Relaxed surfaces of RbNa2Bi (Pmmn)

Miller indices refer to the conventional cell with roughly a = 5.5 Å, b = 7.3 Å, c = 7.8 Å. A slab's termination, or an adsorbate's site, needn't be the most stable one. Unless it was free, the lattice is the bulk crystal's, which may come from another functional.

A (011) slab (6 Bi, 12 Na and 6 Rb atoms), relaxed in r2SCAN+rVV10 with the first 8 atoms held:
24
Lattice="5.4654 0 0 0 10.4333 0 0 0 30.0039" pbc="T T F"
Na 1.366 2.212 13.166
Rb 4.099 9.674 13.22
Na 4.099 6.067 14.539
Bi 4.099 2.867 14.823
Bi 1.366 7.728 15.181
Na 1.366 4.529 15.465
Rb 1.366 0.922 16.784
Na 4.099 8.383 16.837
Na 1.366 8.029 7.966
Rb 4.099 4.554 8.236
Na 4.099 0.769 9.019
Bi 4.099 8.052 9.58
Bi 1.366 2.492 9.954
Na 1.366 9.829 10.427
Rb 1.366 6.102 11.526
Na 4.099 2.978 11.611
Na 1.366 7.618 18.392
Rb 4.099 4.493 18.478
Na 4.099 0.766 19.577
Bi 4.099 8.103 20.05
Bi 1.366 2.544 20.423
Na 1.366 9.826 20.985
Rb 1.366 6.041 21.768
Na 4.099 2.567 22.038

A (001) slab (4 Bi, 8 Na and 4 Rb atoms), relaxed in r2SCAN+rVV10:
16
Lattice="5.4654 0 0 0 7.4061 0 0 0 29.2519" pbc="T T F"
Rb 1.366 1.852 8.283
Bi 1.366 5.555 9.504
Na 4.099 4.022 10.113
Na 4.099 7.087 10.113
Na 1.366 0.196 11.915
Na 1.366 3.507 11.915
Bi 4.099 1.852 12.503
Rb 4.099 5.555 13.926
Rb 1.366 1.852 15.326
Bi 1.366 5.555 16.749
Na 4.099 3.899 17.337
Na 4.099 7.21 17.337
Na 1.366 0.319 19.138
Na 1.366 3.384 19.138
Bi 4.099 1.852 19.748
Rb 4.099 5.555 20.969
